Relaxed structures from a DFT study of Ga on Se's site in free-standing monolayer 2H-WSe2

They can include metastable forms and reference structures, such as a clean host or a free molecule. Learned potentials proposed many of the starting structures, and made any amorphous part.

A slab (GaSe71W36, charge +2, net moment 1 μB), relaxed in r2SCAN+rVV10:
108
Lattice="19.7951 0 0 -9.8975 17.143 0 0 0 19" pbc="T T F"
Se 0 1.91 7.188
Se -1.664 4.747 7.349
Se 1.665 4.746 7.348
Se 3.292 1.929 7.352
Se 6.594 1.915 7.413
Se 9.898 1.918 7.428
Se 13.202 1.916 7.414
Se 16.503 1.929 7.353
Se 4.954 4.771 7.412
Se 8.252 4.767 7.434
Se 11.545 4.767 7.434
Se 14.841 4.771 7.413
Se -3.307 7.615 7.415
Se 0.001 7.623 7.4
Se 3.309 7.615 7.415
Se 6.6 7.622 7.433
Se 9.898 7.626 7.44
Se 13.196 7.622 7.433
Se -4.954 10.48 7.43
Se -1.65 10.477 7.418
Se 1.652 10.477 7.418
Se 4.955 10.48 7.431
Se 8.253 10.478 7.435
Se 11.543 10.477 7.435
Se -6.605 13.336 7.418
Se -3.304 13.334 7.418
Se 0.001 13.339 7.421
Se 3.306 13.334 7.419
Se 6.607 13.336 7.419
Se 9.898 13.336 7.412
Se -8.275 16.192 7.357
Se -4.948 16.197 7.394
Se -1.647 16.197 7.419
Se 1.65 16.197 7.42
Se 4.95 16.197 7.396
Se 8.276 16.192 7.358
W -1.543 2.8 8.947
W 1.544 2.801 8.947
W 3.26 0.022 9.023
W 16.536 0.023 9.024
W 0.001 0.135 8.958
W 0.001 5.668 9.021
W 6.586 0.01 9.075
W 9.898 0.011 9.089
W 13.211 0.01 9.076
W 4.924 2.864 9.067
W 8.236 2.858 9.094
W 11.56 2.858 9.095
W 14.872 2.865 9.068
W -3.282 5.692 9.067
W 3.283 5.691 9.066
W 6.596 5.714 9.096
W 9.898 5.72 9.105
W 13.2 5.715 9.097
W -4.944 8.57 9.096
W -1.653 8.561 9.076
W 1.655 8.56 9.076
W 4.946 8.57 9.095
W 8.244 8.574 9.105
W 11.552 8.574 9.106
W -6.606 11.438 9.096
W -3.296 11.43 9.089
W 0.001 11.43 9.084
W 3.298 11.43 9.089
W 6.607 11.438 9.096
W 9.898 11.446 9.098
W -8.262 14.311 9.07
W -4.959 14.304 9.076
W -1.657 14.289 9.084
W 1.659 14.289 9.085
W 4.96 14.304 9.077
W 8.264 14.311 9.07
Se 3.187 1.909 10.677
Se 6.564 1.906 10.747
Se 13.232 1.907 10.748
Se 16.61 1.909 10.678
Se -1.59 4.664 10.682
Se 1.591 4.664 10.682
Se 4.927 4.754 10.746
Se 14.869 4.755 10.746
Se -3.284 7.593 10.746
Se 0.001 7.573 10.716
Se 3.285 7.593 10.746
Se -1.644 10.465 10.749
Se 1.646 10.465 10.749
Se -3.311 13.344 10.749
Se 0.001 13.339 10.749
Se 3.313 13.344 10.75
Se -6.611 13.366 10.746
Se 6.613 13.366 10.747
Se -4.99 16.222 10.721
Se -1.66 16.199 10.746
Se 1.661 16.199 10.747
Se 4.992 16.222 10.723
Se -8.306 16.294 10.683
Se 8.307 16.294 10.683
Se 9.898 1.91 10.759
Se 8.243 4.759 10.766
Se 11.553 4.759 10.766
Se 6.589 7.617 10.768
Se 9.898 7.625 10.773
Se 13.207 7.618 10.768
Se -4.947 10.483 10.759
Se 4.948 10.483 10.759
Se 8.251 10.488 10.768
Se 11.546 10.488 10.768
Se 9.899 13.367 10.752
Ga -0.019 1.981 11.812

A slab (GaSe71W36, charge +2, net moment 1 μB), relaxed in r2SCAN+rVV10:
108
Lattice="19.7951 0 0 -9.8975 17.143 0 0 0 19" pbc="T T F"
Se 0.001 1.908 7.531
Se 3.302 1.928 7.646
Se 16.494 1.928 7.645
Se 6.602 1.913 7.699
Se 9.898 1.912 7.711
Se 13.194 1.912 7.698
Se -1.669 4.754 7.65
Se 1.67 4.754 7.65
Se 4.957 4.77 7.703
Se 8.251 4.769 7.711
Se 11.545 4.769 7.711
Se 14.839 4.77 7.703
Se -3.305 7.62 7.705
Se 0 7.616 7.706
Se 3.306 7.62 7.705
Se 6.603 7.625 7.713
Se 9.898 7.624 7.718
Se 13.193 7.625 7.713
Se -4.953 10.477 7.716
Se -1.652 10.477 7.705
Se 1.653 10.477 7.705
Se 4.954 10.477 7.716
Se 8.25 10.478 7.714
Se 11.546 10.478 7.715
Se -6.605 13.334 7.705
Se -3.301 13.334 7.703
Se 0 13.334 7.71
Se 3.302 13.334 7.703
Se 6.606 13.334 7.704
Se 9.898 13.33 7.706
Se -8.275 16.185 7.653
Se -4.953 16.194 7.699
Se -1.649 16.195 7.701
Se 1.65 16.195 7.701
Se 4.954 16.194 7.698
Se 8.276 16.185 7.653
W 3.25 0.032 9.325
W 16.546 0.032 9.324
W 0 0.094 9.272
W -1.576 2.814 9.258
W 1.576 2.814 9.259
W 0.001 5.653 9.33
W 6.595 0.01 9.364
W 9.898 0.002 9.371
W 13.201 0.011 9.363
W 4.935 2.857 9.357
W 8.242 2.863 9.376
W 11.554 2.863 9.376
W 14.861 2.857 9.357
W -3.29 5.701 9.362
W 3.291 5.702 9.362
W 6.602 5.72 9.377
W 9.898 5.717 9.382
W 13.194 5.72 9.377
W -1.656 8.568 9.369
W 1.657 8.568 9.369
W 4.949 8.567 9.38
W 8.248 8.576 9.385
W 11.548 8.576 9.385
W 14.847 8.567 9.381
W -6.605 11.437 9.381
W -3.299 11.432 9.375
W 0 11.423 9.372
W 3.3 11.432 9.375
W 6.606 11.437 9.38
W 9.898 11.431 9.381
W -8.257 14.306 9.364
W -4.956 14.288 9.367
W -1.655 14.292 9.37
W 1.656 14.292 9.37
W 4.957 14.288 9.366
W 8.258 14.306 9.364
Se 3.231 1.907 10.988
Se 6.582 1.907 11.034
Se 9.898 1.907 11.038
Se 13.214 1.907 11.034
Se 16.565 1.907 10.987
Se -1.614 4.703 10.999
Se 1.615 4.703 10.999
Se 4.943 4.757 11.031
Se 8.246 4.763 11.047
Se 11.55 4.763 11.047
Se 14.853 4.757 11.031
Se -3.291 7.606 11.038
Se 0 7.579 11.01
Se 3.292 7.606 11.038
Se 6.597 7.62 11.05
Se -4.949 10.48 11.043
Se -1.648 10.472 11.04
Se 1.649 10.472 11.04
Se 4.95 10.48 11.042
Se -3.304 13.343 11.038
Se 0.001 13.337 11.033
Se 3.305 13.343 11.038
Se 9.898 13.348 11.036
Se -6.607 13.355 11.038
Se 6.607 13.355 11.037
Se -4.985 16.215 11.007
Se -1.657 16.196 11.036
Se 1.658 16.196 11.035
Se 4.986 16.215 11.007
Se -8.289 16.263 10.992
Se 8.289 16.263 10.991
Se 9.898 7.622 11.051
Se 13.199 7.62 11.05
Se 8.248 10.484 11.051
Se 11.547 10.484 11.051
Ga 0.003 2.116 11.469

A slab (GaSe71W36, charge +2, net moment 1 μB), relaxed in r2SCAN+rVV10:
108
Lattice="19.7951 0 0 -9.8975 17.143 0 0 0 19" pbc="T T F"
Se 3.327 1.902 7.813
Se 6.606 1.907 7.841
Se 9.9 1.906 7.843
Se 13.191 1.905 7.842
Se 16.47 1.905 7.813
Se -1.66 4.779 7.814
Se 1.661 4.785 7.813
Se 4.958 4.767 7.847
Se 8.253 4.761 7.841
Se 11.544 4.764 7.842
Se 14.843 4.767 7.846
Se -3.306 7.624 7.845
Se 3.306 7.624 7.841
Se 6.6 7.622 7.841
Se 9.901 7.621 7.84
Se 13.197 7.619 7.842
Se -4.946 10.478 7.844
Se -1.649 10.474 7.842
Se 1.648 10.477 7.841
Se 4.951 10.478 7.842
Se 8.25 10.471 7.842
Se 11.547 10.474 7.842
Se -6.596 13.325 7.845
Se -3.301 13.333 7.842
Se 0.002 13.335 7.844
Se 3.3 13.33 7.841
Se 6.595 13.326 7.842
Se 9.9 13.328 7.846
Se -8.238 16.17 7.814
Se -1.648 16.188 7.842
Se 1.647 16.191 7.841
Se 8.236 16.166 7.812
Se 0.003 1.906 7.909
Se 0.002 7.616 7.855
Se -4.951 16.194 7.855
Se 4.954 16.193 7.852
W 3.276 0.01 9.509
W 6.608 0.007 9.511
W 9.896 0.002 9.51
W 13.191 0.001 9.51
W 16.52 0.012 9.507
W 1.732 2.903 9.483
W 4.956 2.855 9.51
W 8.251 2.856 9.511
W 11.548 2.859 9.511
W 14.838 2.857 9.51
W 18.071 2.894 9.484
W -3.296 5.719 9.512
W -0.001 5.69 9.509
W 3.3 5.721 9.509
W 6.611 5.72 9.509
W 9.896 5.719 9.51
W 13.191 5.716 9.51
W -1.656 8.573 9.512
W 1.661 8.575 9.511
W 4.951 8.575 9.511
W 8.251 8.567 9.51
W 11.55 8.571 9.511
W 14.842 8.576 9.513
W -3.295 11.43 9.511
W -0.002 11.429 9.51
W 3.299 11.426 9.51
W 6.601 11.426 9.511
W 9.897 11.423 9.51
W 13.197 11.421 9.513
W -8.242 14.284 9.512
W -4.95 14.28 9.512
W -1.652 14.283 9.51
W 1.654 14.287 9.509
W 4.948 14.281 9.51
W 8.244 14.277 9.51
W 9.893 17.059 9.484
Ga 0.011 1.91 11.061
Se 3.312 1.901 11.187
Se 6.604 1.906 11.181
Se 9.9 1.905 11.178
Se 13.192 1.903 11.179
Se 16.483 1.901 11.185
Se -1.65 4.767 11.187
Se 1.654 4.774 11.186
Se 4.961 4.769 11.172
Se 8.253 4.761 11.179
Se 11.543 4.764 11.178
Se 14.839 4.768 11.175
Se -3.304 7.623 11.18
Se 0.003 7.614 11.168
Se 3.305 7.623 11.18
Se 6.6 7.622 11.179
Se 9.901 7.621 11.18
Se 13.196 7.619 11.18
Se -4.945 10.478 11.18
Se -1.647 10.475 11.18
Se 1.648 10.478 11.179
Se 4.95 10.478 11.178
Se 8.249 10.47 11.178
Se 11.546 10.473 11.18
Se -6.595 13.326 11.18
Se -3.299 13.334 11.18
Se 0.003 13.335 11.176
Se 3.299 13.331 11.178
Se 6.594 13.328 11.179
Se 9.899 13.324 11.176
Se -8.244 16.186 11.188
Se -4.952 16.196 11.168
Se -1.648 16.187 11.179
Se 1.648 16.19 11.178
Se 4.956 16.195 11.167
Se 8.24 16.18 11.185

A slab (GaSe71W36, net moment 3 μB), relaxed in r2SCAN+rVV10:
108
Lattice="19.7951 0 0 -9.8975 17.143 0 0 0 19" pbc="T T F"
Se 0.001 1.904 7.697
Se 3.312 1.905 7.717
Se 16.484 1.905 7.717
Se -1.656 4.772 7.717
Se 1.656 4.772 7.717
Se -8.242 16.179 7.718
Se 8.242 16.179 7.717
Se 6.602 1.906 7.761
Se 9.898 1.905 7.77
Se 13.193 1.906 7.761
Se 4.952 4.763 7.76
Se 8.25 4.762 7.769
Se 11.546 4.762 7.77
Se 14.844 4.763 7.76
Se -3.302 7.621 7.761
Se 0 7.621 7.758
Se 3.303 7.621 7.76
Se 6.6 7.62 7.769
Se 9.898 7.619 7.773
Se 13.196 7.62 7.77
Se -4.949 10.475 7.77
Se -1.65 10.477 7.765
Se 1.651 10.477 7.765
Se 4.95 10.475 7.77
Se 8.248 10.474 7.769
Se 11.548 10.474 7.77
Se -6.597 13.329 7.761
Se -3.298 13.332 7.766
Se 0 13.333 7.768
Se 3.298 13.332 7.765
Se 6.598 13.329 7.76
Se 9.899 13.33 7.76
Se -4.947 16.189 7.759
Se -1.648 16.19 7.765
Se 1.648 16.19 7.765
Se 4.947 16.189 7.758
W 0 0.011 9.354
W 3.279 0.012 9.401
W 6.597 0.002 9.426
W 9.898 -0.001 9.433
W 13.198 0.002 9.425
W 16.517 0.011 9.4
W -1.638 2.851 9.354
W 1.64 2.851 9.353
W 4.939 2.853 9.415
W 8.245 2.857 9.433
W 11.551 2.856 9.433
W 14.856 2.852 9.415
W -3.291 5.708 9.415
W 0 5.69 9.4
W 3.291 5.708 9.415
W 6.598 5.713 9.431
W 9.898 5.713 9.437
W 13.198 5.713 9.432
W -4.947 8.568 9.433
W -1.651 8.569 9.425
W 1.651 8.569 9.425
W 4.947 8.569 9.433
W 8.248 8.572 9.436
W 11.548 8.571 9.437
W -6.599 11.431 9.433
W -3.298 11.428 9.433
W 0 11.426 9.432
W 3.299 11.429 9.432
W 6.6 11.431 9.433
W 9.898 11.429 9.431
W -8.248 14.296 9.415
W -4.951 14.285 9.426
W -1.651 14.286 9.432
W 1.652 14.286 9.432
W 4.952 14.285 9.425
W 8.25 14.296 9.415
Se 3.254 1.905 11.066
Se 6.584 1.905 11.091
Se 9.898 1.904 11.097
Se 13.212 1.904 11.091
Se 16.541 1.905 11.066
Se -1.627 4.723 11.066
Se 1.628 4.723 11.065
Se 4.938 4.756 11.084
Se 8.245 4.76 11.099
Se 11.551 4.76 11.1
Se 14.858 4.755 11.084
Se -3.292 7.606 11.091
Se 0 7.597 11.076
Se 3.292 7.606 11.09
Se 6.595 7.616 11.099
Se 9.898 7.619 11.102
Se 13.2 7.616 11.1
Se -4.948 10.476 11.098
Se -1.648 10.47 11.096
Se 1.649 10.47 11.095
Se 4.949 10.476 11.097
Se 8.249 10.48 11.099
Se 11.547 10.48 11.099
Se -6.606 13.346 11.091
Se -3.303 13.336 11.096
Se 0.001 13.333 11.096
Se 3.304 13.336 11.095
Se 6.606 13.346 11.09
Se 9.898 13.346 11.084
Se -8.271 16.23 11.066
Se -4.968 16.201 11.077
Se -1.654 16.192 11.096
Se 1.655 16.192 11.095
Se 4.968 16.201 11.076
Se 8.271 16.228 11.065
Ga 0.002 1.904 11.303

A slab (GaSe71W36, net moment 1 μB), relaxed in r2SCAN+rVV10:
108
Lattice="19.7951 0 0 -9.8975 17.143 0 0 0 19" pbc="T T F"
Se -0.026 1.906 7.355
Se 3.287 1.92 7.498
Se 13.193 1.909 7.545
Se 16.485 1.916 7.483
Se 1.651 4.723 7.517
Se -1.668 4.782 7.47
Se 14.832 4.769 7.533
Se -3.306 7.627 7.539
Se 0.005 7.621 7.534
Se -1.645 10.477 7.549
Se -6.598 13.326 7.541
Se -3.291 13.329 7.546
Se 9.896 13.329 7.547
Se -8.248 16.172 7.476
Se -4.934 16.183 7.522
Se -1.641 16.191 7.55
Se 4.958 16.192 7.541
Se 8.276 16.199 7.507
Se 6.593 1.91 7.55
Se 9.894 1.908 7.561
Se 4.943 4.76 7.557
Se 8.24 4.763 7.569
Se 11.537 4.764 7.561
Se 3.3 7.605 7.56
Se 6.594 7.616 7.575
Se 9.889 7.619 7.572
Se 13.188 7.624 7.557
Se -4.951 10.477 7.553
Se 1.658 10.474 7.559
Se 4.954 10.472 7.573
Se 8.245 10.475 7.572
Se 11.542 10.475 7.562
Se 0.009 13.332 7.555
Se 3.309 13.332 7.561
Se 6.609 13.336 7.557
Se 1.656 16.192 7.555
W 0.08 0.105 9.095
W 1.539 2.738 9.113
W -1.592 2.86 9.08
W 3.28 0.001 9.155
W 6.594 -0.001 9.205
W 9.902 0.001 9.22
W 13.211 0.006 9.21
W 16.531 0.031 9.168
W 4.92 2.848 9.205
W 8.238 2.854 9.227
W 11.551 2.857 9.222
W 14.863 2.864 9.187
W -3.296 5.705 9.184
W -0.017 5.681 9.163
W 3.279 5.684 9.21
W 6.586 5.706 9.234
W 9.892 5.713 9.234
W 13.196 5.716 9.217
W -4.949 8.57 9.216
W -1.648 8.563 9.204
W 1.647 8.559 9.216
W 4.94 8.562 9.236
W 8.243 8.571 9.24
W 11.545 8.573 9.23
W -6.599 11.433 9.219
W -3.297 11.427 9.214
W 0.003 11.425 9.219
W 3.303 11.428 9.229
W 6.602 11.438 9.234
W 9.899 11.435 9.227
W -8.249 14.304 9.193
W -4.949 14.287 9.2
W -1.646 14.286 9.214
W 1.658 14.288 9.221
W 4.963 14.297 9.217
W 8.268 14.31 9.202
Se 3.201 1.876 10.828
Se 16.59 1.93 10.814
Se 1.58 4.645 10.815
Se -1.625 4.701 10.823
Se -4.974 16.202 10.848
Se -8.264 16.26 10.831
Se 8.334 16.297 10.808
Se 6.569 1.896 10.876
Se 9.898 1.903 10.887
Se 13.227 1.91 10.872
Se 4.919 4.74 10.884
Se 8.239 4.754 10.897
Se 11.553 4.759 10.889
Se 14.862 4.757 10.862
Se -3.29 7.599 10.866
Se -0.005 7.577 10.855
Se 3.277 7.587 10.886
Se 6.588 7.612 10.901
Se 9.897 7.619 10.9
Se 13.202 7.617 10.887
Se -4.946 10.477 10.881
Se -1.648 10.465 10.877
Se 1.647 10.465 10.885
Se 4.949 10.477 10.897
Se 8.25 10.486 10.898
Se 11.551 10.485 10.891
Se -3.303 13.337 10.873
Se 0.002 13.333 10.882
Se 3.312 13.343 10.886
Se -6.604 13.354 10.869
Se 6.621 13.367 10.883
Se 9.906 13.361 10.874
Se -1.655 16.192 10.877
Se 1.665 16.197 10.881
Se 4.994 16.22 10.859
Ga -0.083 1.914 11.645

A slab (GaSe71W36, charge +1), relaxed in r2SCAN+rVV10:
108
Lattice="19.7951 0 0 -9.8975 17.143 0 0 0 19" pbc="T T F"
Se 0 1.905 7.224
Se 3.291 1.928 7.391
Se 16.504 1.927 7.391
Se -1.665 4.743 7.391
Se 1.666 4.743 7.391
Se 0.001 7.619 7.437
Se -8.272 16.186 7.391
Se -4.948 16.19 7.437
Se 4.949 16.19 7.437
Se 8.272 16.185 7.391
Se 6.596 1.913 7.456
Se 9.898 1.911 7.47
Se 13.2 1.913 7.457
Se 4.956 4.765 7.453
Se 8.25 4.764 7.474
Se 11.546 4.764 7.474
Se 14.84 4.765 7.453
Se -3.305 7.612 7.456
Se 3.306 7.612 7.456
Se 6.602 7.619 7.474
Se 9.898 7.619 7.48
Se 13.194 7.619 7.474
Se -4.954 10.473 7.47
Se -1.652 10.474 7.459
Se 1.653 10.474 7.459
Se 4.954 10.473 7.47
Se 8.25 10.473 7.474
Se 11.546 10.473 7.474
Se -6.607 13.331 7.456
Se -3.302 13.331 7.459
Se 0 13.333 7.461
Se 3.303 13.331 7.459
Se 6.607 13.331 7.456
Se 9.898 13.326 7.453
Se -1.649 16.194 7.459
Se 1.65 16.194 7.459
W 0 0.124 8.986
W -1.542 2.794 8.986
W 1.542 2.795 8.987
W 3.259 0.023 9.059
W 6.586 0.006 9.115
W 9.898 0.002 9.128
W 13.21 0.006 9.115
W 16.537 0.023 9.059
W 4.921 2.859 9.106
W 8.24 2.857 9.134
W 11.555 2.857 9.135
W 14.875 2.859 9.106
W -3.286 5.688 9.106
W 0.001 5.667 9.059
W 3.287 5.688 9.106
W 6.594 5.711 9.136
W 9.898 5.713 9.145
W 13.202 5.711 9.136
W -4.945 8.564 9.134
W -1.648 8.557 9.115
W 1.649 8.557 9.115
W 4.945 8.564 9.134
W 8.248 8.571 9.145
W 11.548 8.571 9.145
W -6.602 11.435 9.134
W -3.301 11.427 9.128
W 0 11.423 9.123
W 3.302 11.427 9.128
W 6.603 11.435 9.135
W 9.898 11.434 9.136
W -4.96 14.294 9.115
W -1.653 14.288 9.123
W 1.654 14.288 9.124
W 4.961 14.293 9.115
W 8.264 14.309 9.106
W 11.532 14.309 9.106
Se 3.184 1.905 10.717
Se 16.611 1.904 10.717
Se -1.592 4.662 10.717
Se 1.593 4.662 10.717
Se -8.305 16.29 10.717
Se 8.306 16.289 10.717
Se 6.566 1.904 10.783
Se 9.898 1.903 10.797
Se 13.23 1.904 10.783
Se 4.927 4.749 10.784
Se 14.868 4.749 10.784
Se 8.241 4.757 10.805
Se 11.555 4.757 10.805
Se -3.282 7.591 10.783
Se 0 7.568 10.756
Se 3.283 7.591 10.783
Se 6.591 7.615 10.805
Se 9.898 7.619 10.812
Se 13.205 7.615 10.805
Se -4.947 10.477 10.797
Se -1.647 10.463 10.786
Se 1.648 10.463 10.786
Se 4.948 10.477 10.797
Se 8.248 10.484 10.805
Se 11.548 10.484 10.805
Se -3.309 13.341 10.786
Se 0 13.333 10.787
Se 3.31 13.341 10.786
Se -6.614 13.362 10.783
Se 6.615 13.362 10.783
Se 9.898 13.358 10.785
Se -4.992 16.216 10.756
Se -1.662 16.195 10.786
Se 1.662 16.195 10.786
Se 4.993 16.216 10.756
Ga -0.025 1.89 11.776

A slab (GaSe71W36, charge +1, net moment 2 μB), relaxed in r2SCAN+rVV10:
108
Lattice="19.7951 0 0 -9.8975 17.143 0 0 0 19" pbc="T T F"
Se 3.326 1.904 7.815
Se 6.607 1.906 7.846
Se 9.898 1.905 7.849
Se 13.189 1.906 7.846
Se 16.47 1.904 7.818
Se -1.663 4.784 7.817
Se 1.662 4.786 7.814
Se 4.956 4.765 7.849
Se 8.252 4.763 7.845
Se 11.545 4.763 7.846
Se -3.305 7.625 7.846
Se 3.305 7.627 7.843
Se 6.602 7.621 7.844
Se 9.899 7.619 7.846
Se 13.195 7.62 7.846
Se -4.949 10.476 7.849
Se -1.65 10.477 7.845
Se 1.65 10.477 7.844
Se 4.949 10.476 7.846
Se 8.248 10.473 7.844
Se 11.548 10.473 7.845
Se -6.595 13.325 7.846
Se -3.299 13.333 7.846
Se 0 13.334 7.849
Se 3.299 13.333 7.844
Se 6.595 13.325 7.844
Se 9.898 13.326 7.849
Se -8.234 16.168 7.816
Se -1.649 16.191 7.846
Se 1.649 16.191 7.846
Se 8.232 16.167 7.815
Se 0 1.904 7.909
Se 14.841 4.765 7.852
Se 0 7.617 7.855
Se -4.952 16.192 7.857
Se 4.951 16.192 7.856
W 3.277 0.013 9.51
W 6.604 0.005 9.514
W 9.898 -0.002 9.514
W 13.191 0.004 9.514
W 16.516 0.01 9.509
W 1.726 2.902 9.482
W 4.956 2.854 9.511
W 8.25 2.86 9.514
W 11.546 2.86 9.515
W 14.839 2.853 9.513
W 18.073 2.898 9.486
W -3.3 5.722 9.513
W 0.001 5.691 9.508
W 3.301 5.724 9.509
W 6.606 5.718 9.511
W 9.898 5.715 9.513
W 13.19 5.718 9.514
W -1.656 8.575 9.513
W 1.657 8.575 9.511
W 4.953 8.572 9.512
W 8.249 8.571 9.511
W 11.547 8.571 9.513
W 14.843 8.571 9.515
W -3.298 11.429 9.513
W 0 11.426 9.512
W 3.298 11.43 9.511
W 6.6 11.425 9.512
W 9.898 11.42 9.511
W 13.195 11.426 9.514
W -8.241 14.281 9.511
W -4.949 14.278 9.514
W -1.652 14.287 9.513
W 1.652 14.287 9.512
W 4.95 14.278 9.512
W 8.241 14.279 9.51
W 9.896 17.055 9.482
Ga 0.008 1.902 11.051
Se 3.309 1.904 11.185
Se 6.604 1.906 11.181
Se 9.898 1.904 11.179
Se 13.191 1.905 11.182
Se 16.486 1.901 11.186
Se -1.651 4.771 11.185
Se 1.654 4.774 11.183
Se 4.957 4.768 11.173
Se 8.251 4.764 11.18
Se 11.545 4.764 11.181
Se 14.839 4.767 11.176
Se -3.302 7.624 11.181
Se 0.001 7.613 11.168
Se 3.304 7.625 11.179
Se 6.602 7.621 11.178
Se 9.897 7.619 11.179
Se 13.194 7.621 11.181
Se -4.948 10.476 11.179
Se -1.648 10.477 11.18
Se 1.65 10.477 11.179
Se 4.949 10.476 11.177
Se 8.248 10.473 11.179
Se 11.547 10.473 11.18
Se -6.596 13.328 11.181
Se -3.298 13.333 11.181
Se 0 13.333 11.176
Se 3.299 13.333 11.18
Se 6.596 13.327 11.18
Se 9.897 13.323 11.174
Se -8.242 16.184 11.185
Se -4.955 16.194 11.169
Se -1.649 16.19 11.181
Se 1.649 16.189 11.181
Se 4.954 16.192 11.169
Se 8.24 16.18 11.184

A slab (GaSe71W36, net moment 3 μB), relaxed in HSE06:
108
Lattice="19.7233 0 0 -9.8616 17.0809 0 0 0 19" pbc="T T F"
Se 0 1.898 7.685
Se 3.301 1.898 7.703
Se 6.577 1.899 7.746
Se 13.145 1.899 7.744
Se 16.423 1.898 7.701
Se 4.934 4.746 7.745
Se 14.789 4.747 7.743
Se -1.651 4.756 7.702
Se 1.651 4.756 7.703
Se -3.29 7.594 7.744
Se 0 7.593 7.742
Se 3.291 7.594 7.745
Se -1.644 10.44 7.748
Se 1.645 10.44 7.748
Se -6.574 13.281 7.745
Se -3.286 13.284 7.749
Se 3.287 13.284 7.748
Se 6.575 13.281 7.744
Se 9.862 13.281 7.745
Se -8.211 16.12 7.703
Se -4.93 16.131 7.744
Se -1.643 16.132 7.749
Se 1.642 16.132 7.748
Se 4.93 16.131 7.742
Se 8.212 16.12 7.702
Se 9.861 1.899 7.753
Se 8.219 4.745 7.753
Se 11.504 4.745 7.753
Se 6.576 7.592 7.753
Se 9.862 7.591 7.757
Se 13.148 7.592 7.752
Se -4.932 10.438 7.753
Se 4.932 10.438 7.753
Se 8.218 10.437 7.753
Se 11.506 10.437 7.753
Se 0 13.285 7.751
W 0 0.007 9.335
W -1.637 2.843 9.334
W 1.637 2.844 9.335
W 3.268 0.011 9.384
W 6.573 0.002 9.406
W 9.862 -0.001 9.412
W 13.15 0.002 9.404
W 16.456 0.011 9.382
W 4.922 2.843 9.398
W 8.215 2.847 9.414
W 11.508 2.847 9.412
W 14.801 2.843 9.395
W -3.28 5.688 9.396
W 0 5.671 9.382
W 3.279 5.688 9.397
W 6.574 5.693 9.412
W 9.862 5.692 9.417
W 13.149 5.693 9.411
W -4.929 8.538 9.413
W -1.645 8.538 9.405
W 1.645 8.538 9.405
W 4.929 8.538 9.413
W 8.217 8.541 9.417
W 11.506 8.541 9.416
W -6.576 11.39 9.413
W -3.286 11.387 9.412
W 0 11.385 9.41
W 3.287 11.388 9.412
W 6.576 11.39 9.413
W 9.862 11.388 9.412
W -8.219 14.243 9.397
W -4.934 14.234 9.406
W -1.645 14.235 9.411
W 1.646 14.235 9.41
W 4.934 14.234 9.405
W 8.22 14.244 9.396
Se 3.245 1.898 11.046
Se 16.477 1.898 11.044
Se -1.623 4.709 11.044
Se 1.622 4.709 11.045
Se -8.239 16.168 11.046
Se 8.239 16.168 11.045
Se 6.561 1.898 11.068
Se 9.862 1.897 11.073
Se 13.163 1.898 11.066
Se 4.92 4.739 11.062
Se 8.215 4.743 11.076
Se 11.509 4.743 11.075
Se 14.803 4.738 11.061
Se -3.281 7.58 11.067
Se 0 7.571 11.053
Se 3.28 7.58 11.068
Se 6.571 7.589 11.076
Se 9.862 7.591 11.078
Se 13.152 7.589 11.075
Se -4.93 10.438 11.073
Se -1.642 10.433 11.071
Se 1.643 10.433 11.071
Se 4.931 10.439 11.073
Se 8.218 10.442 11.076
Se 11.505 10.442 11.076
Se -6.581 13.296 11.068
Se -3.291 13.288 11.072
Se 0.001 13.285 11.071
Se 3.291 13.289 11.071
Se 6.581 13.297 11.067
Se 9.862 13.297 11.062
Se -4.949 16.142 11.054
Se -1.648 16.133 11.072
Se 1.649 16.134 11.071
Se 4.949 16.142 11.052
Ga 0 1.898 11.315
